Relaxed structures: Sc3Mg on amorphous Al2O3

The learned potential PET-MAD made the oxide and the electrode by melting and quenching. DFT then relaxed the atoms toward forces of 0.1 eV/Å.

A periodic stack of oxide and electrode (Al58Mg12O87Sc37), relaxed in r2SCAN:
194
Lattice="10.5 0 0 0 10.5 0 0 0 27.3964" pbc="T T T"
Al 3.118 5.829 0.305
O 6.457 3.321 0.39
Al 0.599 0.502 0.518
O 9.241 4.777 0.514
O 6.492 5.801 0.54
O 4.233 1.296 0.737
Al 5.994 1.668 0.704
O 3.806 4.105 0.654
O 10.146 7.854 0.8
O 1.936 9.807 0.893
Al 3.765 10.057 0.875
Al 3.051 2.586 1.013
Al 1.419 7.864 1.021
Al 7.56 4.521 1.14
O 1.446 5.878 1.069
Al 5.966 7.428 1.23
O 4.296 6.65 1.595
Al 10.369 5.502 1.722
O 5.234 9.35 1.652
O 10.366 1.224 1.945
O 6.411 1.312 2.364
O 8.331 9.738 2.626
O 2.482 2.473 2.697
O 6.919 7.605 2.707
O 2.125 7.776 2.71
O 7.706 4.084 2.831
Al 6.524 10.043 2.789
Al 0.706 2.488 2.92
O 0.301 4.216 2.916
O 9.315 6.386 2.924
Al 3.488 6.575 3.185
Al 8.695 8.079 3.262
Al 9.458 0.469 3.413
Al 6.864 2.672 3.629
O 2.872 5.036 3.791
O 8.167 1.523 4.106
Al 8.407 5.221 4.106
Al 1.303 8.356 4.127
O 5.137 3.054 4.165
Al 3.267 3.255 4.202
O 10.325 9.335 4.162
O 0.206 1.526 4.295
Al 6.351 7.545 4.41
O 6.173 9.47 4.438
Al 1.002 5.002 4.507
O 4.491 7.338 4.523
O 6.749 5.795 4.745
O 8.164 7.802 4.935
O 1.207 6.788 4.996
O 2.447 9.281 5.078
O 1.659 3.476 5.231
O 9.761 4.975 5.247
O 7.406 3.43 5.435
O 3.576 1.8 5.557
Al 8.223 1.811 5.92
Al 0.656 2.154 5.873
Al 5.199 2.519 5.934
Al 3.686 8.22 5.857
Al 2.933 0.251 6.107
Al 10.318 9.876 6.09
Al 6.197 10.004 6.14
O 8.832 0.172 6.224
Al 6.689 4.856 6.239
O 6.41 1.259 6.34
O 1.178 0.544 6.497
O 4.427 9.725 6.484
O 9.696 2.72 6.657
Al 8.373 7.709 6.709
Al 1.091 7.03 6.799
O 10.199 8.224 6.792
O 5.239 4.05 6.861
Al 9.635 4.523 7.106
O 8.001 5.88 7.104
O 2.78 7.457 7.141
O 6.903 8.672 7.07
O 0.638 5.504 7.494
Mg 4.894 4.405 8.832
Mg 3.447 7.38 9.084
Mg 6.594 8.816 9.071
Mg 3.574 0.027 9.21
Sc 7.997 5.665 9.25
Sc 0.836 5.29 9.58
Sc 6.235 1.645 9.815
Sc 9.229 3.027 10.15
Mg 9.619 8.187 10.173
Sc 0.83 0.558 10.905
Mg 3.567 2.421 11.079
Mg 8.113 10.472 11.303
Sc 6.714 4.162 11.569
Sc 3.781 5.543 11.646
Sc 1.934 8.067 11.712
Sc 6.662 7.326 11.819
Sc 4.7 9.834 11.822
Sc 9.378 5.845 12.245
Sc 1.064 3.597 12.401
Sc 5.901 1.729 13.03
Sc 9.152 2.108 13.302
Sc 10.229 9.196 13.257
Sc 2.242 0.726 13.635
Sc 4.26 7.587 14.005
Sc 7.314 9.647 14.118
Sc 3.739 3.593 14.174
Sc 6.243 5.178 14.275
Sc 1.475 6.039 14.309
Sc 9.103 4.793 15.341
Sc 4.705 0.033 15.428
Sc 7.223 2.078 15.808
Sc 1.185 3.185 15.827
Sc 2.005 8.684 15.767
Mg 10.081 0.473 15.861
Mg 9.41 7.878 15.916
Sc 6.419 7.631 16.236
Sc 3.751 5.932 16.645
Sc 4.306 2.8 17.059
Sc 6.63 4.654 17.265
Mg 2.234 0.686 17.454
Sc 0.508 5.861 17.465
Sc 7.759 10.027 17.671
Sc 9.387 3.065 18.162
Sc 4.656 9.169 18.338
Mg 0.484 8.878 18.547
Sc 7.931 6.746 18.806
Mg 1.88 3.509 19.02
Sc 6.524 1.861 19.216
Al 5.533 4.412 19.794
O 0.29 2.511 19.981
O 3.927 8.18 20.014
Al 9.402 1.308 20.363
O 1.023 9.13 20.443
O 7.039 7.264 20.611
O 9.107 10.032 20.691
O 5.649 2.819 20.787
O 2.016 4.546 20.752
Al 0.716 5.913 20.926
Al 5.206 7.202 20.867
Sc 7.074 9.58 21.012
O 4.691 5.472 21.068
Al 2.556 8.622 21.059
O 9.793 7.055 21.515
Al 10.119 8.845 21.51
Al 0.736 3.083 21.652
O 2.031 7.085 21.829
Al 3.417 4.348 21.926
Al 8.081 6.9 22.034
O 5.424 8.589 22.042
O 7.078 0.799 22.096
O 9.859 1.83 22.177
O 2.375 2.732 22.317
O 0.166 4.624 22.44
Al 5.876 2.173 22.463
O 2.873 9.684 22.518
O 8.159 8.571 22.666
O 7.327 5.758 23.003
Al 8.39 1.52 23.083
O 4.654 3.415 23.081
O 0.174 9.286 23.164
O 4.7 0.86 23.316
Al 4.641 9.481 23.325
O 7.334 2.882 23.433
O 3.183 5.285 23.495
Al 2.502 6.855 23.495
Al 3.404 2.066 23.603
Al 1.619 10.175 23.675
Al 0.083 5.032 24.122
Al 7.367 4.507 24.152
Al 7.861 9.218 24.222
O 0.852 6.66 24.334
O 3.651 8.02 24.266
O 1.88 1.232 24.396
O 8.456 0.407 24.509
Al 0.12 8.246 24.633
Al 4.284 4.488 24.669
O 6.153 9.29 24.668
O 8.973 4.839 24.936
O 3.398 3.005 25.204
O 1.503 9.21 25.239
O 6.005 4.425 25.29
O 9.018 8.337 25.371
O 0.722 3.936 25.456
Al 1.78 2.517 25.65
Al 3.035 8.518 25.832
Al 8.466 0.9 26.234
O 4.055 5.576 26.168
Al 9.634 3.99 26.351
Al 6.019 9.538 26.409
O 9.101 2.413 26.502
O 4.253 9.54 26.604
O 6.775 0.618 26.862
Al 5.4 4.647 27.018
O 2.55 7.49 27.104
O 9.602 10.305 27.104
Al 8.922 8.604 27.197
O 1.646 1.953 27.349
O 7.088 8.418 27.351

A periodic stack of oxide and electrode (Al58Mg12O87Sc37), relaxed in r2SCAN:
194
Lattice="10.5 0 0 0 10.5 0 0 0 26.6168" pbc="T T T"
O 5.023 2.245 0.017
O 7.226 3.808 0.074
O 0.137 7.264 0.129
Al 5.529 3.933 0.32
O 6.368 10.2 0.313
Al 6.233 8.483 0.395
O 0.803 1.536 0.623
Al 1.026 3.305 0.758
Al 2.839 5.255 0.812
O 7.963 8.029 0.822
Al 6.211 1.209 1.047
O 4.639 8.212 1.114
O 0.932 9.457 1.253
Al 8.322 3.439 1.358
O 2.636 3.591 1.553
O 10.059 3.808 1.631
O 7.858 1.722 1.796
O 2.126 6.479 1.877
Al 0.754 7.712 1.863
Al 1.232 0.518 2.052
O 5.198 4.066 2.091
O 5.21 1.436 2.5
Al 3.87 2.767 2.581
O 7.983 4.669 2.585
O 9.742 6.828 2.562
O 6.429 6.913 2.558
Al 8.126 7.679 2.63
O 2.781 1.007 2.701
Al 4.82 7.695 2.748
Al 6.33 5.151 2.895
Al 8.606 0.69 3.064
Al 9.784 5.055 3.098
O 10.399 0.767 3.178
O 8.139 9.465 3.164
Al 4.25 0.281 3.406
O 1.031 4.929 3.68
Al 2.188 6.349 3.725
O 3.994 6.456 3.718
O 1.385 7.977 3.72
O 4.744 9.125 3.812
O 3.491 3.335 4.282
O 6.163 5.151 4.609
O 8.04 7.369 4.609
O 8.564 1.191 4.798
O 9.149 4.777 4.843
Al 1.879 3.896 4.859
Al 10.452 0.937 4.993
O 4.332 0.957 4.997
Al 8.163 9.106 4.958
Al 0.901 8.8 5.204
O 0.575 2.697 5.259
Al 7.719 5.756 5.281
O 1.53 0.005 5.354
Al 4.591 5.804 5.39
O 2.552 5.577 5.521
O 9.8 9.539 5.455
Al 5.217 8.995 5.611
O 6.778 9.856 5.74
Al 4.469 2.667 5.756
Al 3.046 0.457 6.14
Al 9.851 3.754 6.13
O 5.343 7.286 6.073
O 6.231 2.507 6.165
Al 7.544 1.253 6.392
O 0.917 7.668 6.51
O 4.649 4.431 6.619
O 3.844 9.477 6.601
O 3.126 2.085 6.81
O 7.404 5.361 6.942
O 8.886 2.566 6.978
O 0.397 4.772 7.121
Al 1.629 6.137 7.078
Al 6.316 3.966 7.292
Mg 9.964 8.469 7.723
Mg 6.575 7.014 7.796
Mg 4.1 8.946 8.451
Mg 2.59 2.115 8.667
Sc 9.156 1.83 8.848
Sc 3.991 4.983 9.028
Sc 0.44 4.658 9.256
Mg 5.969 2.031 9.471
Sc 7.423 9.794 9.56
Mg 1.053 10.164 9.714
Mg 7.16 4.766 9.828
Mg 2.034 7.231 9.884
Sc 9.284 7.301 10.575
Sc 5.55 7.461 10.679
Sc 3.9 10.425 11.101
Sc 1.56 2.536 11.319
Sc 8.899 3.179 11.565
Sc 9.735 0.157 11.999
Sc 6.663 0.925 12.236
Sc 5.002 3.427 12.248
Sc 3.377 5.985 12.29
Sc 0.306 5.253 12.589
Sc 7.228 5.806 12.697
Sc 1.38 8.4 12.711
Sc 7.752 8.689 12.762
Mg 2.32 0.519 13.679
Sc 4.667 8.731 13.655
Sc 10.361 2.106 14.173
Mg 2.626 3.625 14.283
Sc 7.486 3.397 14.486
Sc 9.493 7.023 14.614
Sc 4.832 1.456 14.912
Sc 5.101 5.483 14.917
Sc 7.818 0.394 14.98
Sc 2.164 6.613 15.207
Sc 6.843 8.129 15.746
Sc 10.46 9.63 15.679
Sc 0.088 4.343 15.923
Mg 3.124 9.319 16.239
Sc 1.839 1.679 16.626
Mg 5.88 3.345 17.226
Sc 8.085 5.594 17.184
Sc 8.908 2.033 17.343
Sc 2.983 4.56 17.489
Sc 5.788 0.028 17.586
Sc 4.868 6.951 17.771
Sc 0.526 7.148 17.797
Sc 8.313 8.733 18.301
Sc 0.193 4.033 18.854
O 9.237 2.683 19.547
Al 7.678 3.755 19.475
O 4.278 7.694 19.571
O 1.926 4.848 19.7
Al 2.866 6.508 19.668
O 1.438 7.668 19.658
O 5.835 10.183 19.656
O 6.38 2.584 20.212
Al 9.123 6.483 20.227
O 1.24 2.284 20.419
O 8.603 8.265 20.407
O 3.062 10.118 20.376
Al 4.623 9.141 20.452
Al 1.517 9.197 20.466
O 0.187 10.366 20.573
Al 6.681 0.877 20.651
Al 10.027 1.632 20.787
O 3.666 2.651 20.828
O 8.021 5.097 20.753
O 8.381 0.645 20.977
Al 2.619 1.208 20.983
Al 2.219 3.71 20.971
Al 9.204 9.622 21.314
Al 5.229 3.279 21.425
O 5.378 5.026 21.488
O 2.935 6.402 21.575
O 10.167 6.502 21.808
O 4.911 8.45 22.077
O 5.856 0.563 22.19
O 1.435 8.692 22.199
Al 7.12 4.989 22.283
Al 4.684 6.52 22.295
Al 1.383 6.935 22.286
O 10.103 2.364 22.492
O 7.036 3.164 22.548
O 2.016 0.832 22.608
O 2.022 3.771 22.734
O 6.552 6.517 23.006
O 9.607 9.77 23.033
O 4.772 3.007 23.197
Al 8.633 2.889 23.308
Al 0.917 10.004 23.387
Al 6.075 1.776 23.524
O 8.688 4.686 23.485
Al 9.662 6.119 23.493
Al 5.303 9.636 23.475
Al 1.307 2.215 23.554
Al 3.455 3.969 23.833
O 4.059 5.695 23.884
O 0.874 6.319 23.951
O 7.045 9.249 24.014
O 7.835 1.487 24.175
Al 7.119 7.5 24.299
Al 8.498 10.332 24.345
O 4.984 0.661 24.447
O 0.499 1.003 24.567
O 4.301 8.529 24.585
O 8.827 7.229 24.661
O 2.739 2.655 24.861
O 1.34 9.141 24.901
Al 4.427 6.698 25.35
Al 3.832 1.389 25.566
Al 2.948 8.934 25.631
Al 1.204 6.421 25.664
O 6.132 7.188 25.71
O 9.411 9.839 25.807
O 2.781 7.134 25.993
Al 0.741 0.037 26.074
O 2.856 0.095 26.228
Al 9.227 8.129 26.226
O 1.434 4.79 26.348
O 4.363 5.18 26.466

A periodic stack of oxide and electrode (Al58Mg12O87Sc37), relaxed in r2SCAN:
194
Lattice="10.5 0 0 0 10.5 0 0 0 26.7466" pbc="T T T"
Al 3.856 1.5 0.192
O 4.762 3.027 0.233
O 5.83 7.806 0.321
O 5.248 0.212 0.544
Al 2.111 5.827 0.528
Al 9.383 5.675 0.642
Al 4.566 9.08 0.596
Al 9.998 9.977 0.681
Al 6.383 3.433 0.766
O 8.751 3.949 0.809
Al 6.952 0.277 0.995
O 10.04 1.183 1.004
O 1.345 9.859 1.091
O 7.291 1.993 1.27
O 0.469 5.417 1.292
O 8.328 6.857 1.335
O 2.361 7.425 1.325
Al 6.594 6.671 1.503
Al 1.372 1.128 1.591
O 5.89 5.042 1.557
Al 9.081 2.422 1.809
O 3.163 1.408 2.034
O 2.68 4.721 1.982
O 9.717 8.93 2.034
O 4.237 9.101 2.38
Al 4.322 4.958 2.463
O 7.067 9.762 2.494
O 0.318 2.819 2.631
Al 1.091 4.401 2.688
Al 3.054 7.846 2.838
Al 8.259 8.296 2.799
O 6.818 7.246 3.172
O 4.237 6.576 3.252
Al 0.315 9.151 3.426
Al 5.512 9.83 3.426
O 0.661 0.369 3.484
Al 3.799 2.023 3.535
O 8.64 1.964 3.527
O 4.716 3.609 3.521
O 5.424 1.074 3.841
O 1.76 8.143 4.022
Al 10.379 1.779 4.19
O 9.339 8.402 4.279
O 0.967 4.792 4.382
Al 5.574 7.072 4.421
Al 7.142 1.626 4.478
O 2.452 2.566 4.522
O 5.493 8.792 4.845
Al 5.362 3.975 5.129
O 5.675 5.642 5.334
O 6.79 3.066 5.449
Al 2.443 4.086 5.484
O 7.609 0.419 5.632
Al 1.962 7.333 5.729
O 2.915 5.856 5.829
Al 0.029 5.057 5.889
O 10.04 1.784 5.96
Al 9.515 8.027 5.968
O 8.918 4.678 6.079
O 0.285 6.799 6.066
O 4.083 3.578 6.302
Sc 6.495 9.489 6.649
O 1.184 3.955 6.806
O 7.991 7.903 6.817
O 2.478 8.628 6.784
O 10.264 9.362 6.822
Al 7.662 3.862 6.878
Al 8.681 0.952 7.058
O 1.863 1.008 7.392
Al 0.567 2.31 7.398
Sc 4.467 5.493 7.355
Sc 3.764 1.842 7.63
O 6.584 5.044 7.7
Al 1.326 9.734 7.664
O 7.911 2.431 7.924
Al 6.875 6.961 8.042
Sc 3.972 8.406 8.244
Sc 8.978 9.032 8.584
Sc 6.716 1.037 9.248
Sc 1.42 4.509 9.28
Sc 1.433 1.072 9.804
Sc 6.472 4.657 9.764
Sc 9.306 2.841 9.975
Sc 9.178 6.115 10.438
Sc 1.37 8.408 10.436
Sc 3.903 2.993 10.504
Sc 3.817 6.164 10.493
Sc 6.543 8.12 10.502
Mg 4.056 10.303 10.492
Mg 9.264 10.424 11.044
Sc 1.262 2.961 12.407
Mg 6.559 2.957 12.421
Mg 1.233 6.098 12.37
Mg 6.524 6.107 12.563
Mg 6.606 10.213 12.673
Sc 4.007 8.242 12.788
Sc 9.101 8.021 12.906
Sc 1.252 10.258 13.045
Sc 4.014 1.301 13.089
Sc 3.9 4.757 13.308
Sc 9.117 4.666 13.389
Sc 9.029 1.507 13.559
Mg 1.293 7.767 14.836
Sc 6.602 8.075 14.938
Sc 6.34 4.6 15.284
Mg 1.298 4.671 15.323
Sc 3.728 9.93 15.435
Sc 0.984 1.443 15.472
Sc 6.42 1.042 15.587
Sc 3.609 2.648 15.652
Sc 9.264 9.613 15.704
Mg 4.01 6.826 15.959
Sc 9.141 6.511 16.078
Mg 9.029 3.26 16.337
Sc 1.317 9.275 17.537
Sc 5.802 9.266 17.785
Sc 3.982 4.395 17.86
Mg 6.509 2.938 18.047
Mg 8.735 0.754 18.138
Sc 6.708 6.093 18.074
Sc 3.936 1.095 18.226
Sc 1.171 3.167 18.29
O 8.854 6.321 18.269
Al 9.304 8.114 18.481
Al 9.493 4.734 18.861
O 0.524 8.375 19.172
O 0.685 5.029 19.292
O 2.854 3.829 19.565
O 3.102 0.972 20.088
O 0.794 2.205 20.054
O 8.444 8.314 20.1
O 8.839 0.799 20.192
O 6.769 6.104 20.318
Al 5.178 5.007 20.392
O 8.865 4.035 20.516
Al 9.639 2.326 20.6
Al 1.937 5.173 20.57
Al 4.042 10.098 20.691
Al 2.475 2.491 20.774
Al 1.176 8.33 20.774
O 2.904 8.675 20.954
Al 8.893 9.77 21.027
O 3.716 5.845 21.125
Al 7.237 7.6 21.324
Al 7.652 4.946 21.418
O 1.254 6.678 21.463
O 0.071 9.441 21.709
O 6.137 4.093 21.761
O 1.585 3.885 21.876
Al 3.818 7.456 21.939
O 3.784 2.682 22.032
O 5.556 7.882 21.968
O 7.58 9.324 22.163
O 9.69 2.209 22.372
O 8.035 6.338 22.49
O 4.382 10.276 22.522
Al 5.436 2.78 22.8
Al 5.935 9.493 22.782
O 6.806 1.721 23.233
Al 2.909 3.757 23.238
Al 1.029 6.316 23.188
Al 0.128 3.417 23.312
O 10.221 5.138 23.414
Al 0.251 9.474 23.498
Al 8.51 1.567 23.578
O 3.25 7.908 23.611
O 2.497 5.454 23.708
O 10.424 7.679 23.689
Al 9.032 6.505 24.013
O 9.235 10.413 24.03
O 1.605 2.757 24.093
O 4.515 3.626 24.119
O 1.703 10.257 24.128
Al 3.68 9.699 24.295
O 5.566 9.161 24.504
O 9.2 2.833 24.664
O 7.88 7.766 24.842
O 5.156 6.26 24.866
Al 3.275 6.557 24.897
Al 2.062 1.313 24.983
O 3.769 0.88 25.138
Al 6.131 7.653 25.225
Al 8.751 9.226 25.298
Al 4.919 4.474 25.588
O 9.078 5.597 25.634
Al 8.445 3.952 25.725
O 1.663 6.892 25.796
O 6.714 4.089 25.872
O 10.393 8.985 25.996
O 3.356 8.92 26.075
O 3.473 5.287 26.279
O 2 1.719 26.694
Al 1.667 8.495 26.665
O 8.17 10.051 26.717
